Nb3Al2Mo3 (Immm)

Nb3Al2Mo3 was modelled from Nb3W2Mo3 (Immm; itself a constructed crystal) by replacing W by Al.

The geometry is from r2SCAN (our DFT code, 500 eV cutoff) under symmetry constraints. Values from the hybrid HSE06 (our DFT code), PBEsol (our DFT code) and the machine-learned potential MACE-MPA-0 follow a separate relaxation.

Computing times, on virtual CPUs of a shared AMD EPYC server
Method | k-points | One run
r2SCAN (our DFT code) | 12×12×12 | 2.1 min on 1 CPU
r2SCAN (VASP) | 12×12×12 | not given
PBEsol (our DFT code) | 12×12×12 | 90 s on 1 CPU
r2SCAN+rVV10 (our DFT code) | 12×12×12 | 88 s on 1 CPU
HSE06 (our DFT code) | 10×10×10 | 41 s on 16 CPUs
MACE-MPA-0 | n/a | under 1 s on 1 CPU
One run is the wall time to compute the 8-atom cell from scratch, at fixed geometry with those k-points, plus any analysis of its bands, orbitals and charges, which differs between methods.

HSE06 tends to make a metal's bands too wide and its moments too large, so a GGA is often nearer to measurement. The density of states is a broadened average over interpolated bands, and can be 20% or more from the value at the Fermi level itself.

Orthorhombic, Immm (No. 71), with a = 3.303 Å, b = 4.428 Å, c = 17.895 Å
Nb 2a (0, 0, 0), 4j (0, 1/2, 0.1268)
Mo 2c (0, 0, 1/2), 4j (1/2, 0, 0.1306)
Al 4i (0, 0, 0.2478)

At 0 K, PBEsol finds no imaginary vibration at the zone centre.

Property | r2SCAN | HSE06 | PBEsol | MACE-MPA-0
Formation energy (eV/atom) | −0.196 | −0.215 | −0.163 | −0.158
Volume per atom (Å³) | 16.36 | 16.19 | 16.04 | 16.52
Bulk modulus (GPa) | n/a | n/a | 196 | 197
Density of states at E_F (states/eV per atom) | 0.51 | 0.40 | 0.55 | n/a
Shear modulus (GPa) | n/a | n/a | 59 | 67
Debye temperature from elasticity (K) | n/a | n/a | 360 | 386
Highest phonon at Γ (cm⁻¹) | n/a | n/a | 338 | 300

It has no band gap in r2SCAN, and the states at the Fermi level are mainly Mo d and Nb d. It has none in HSE06 either.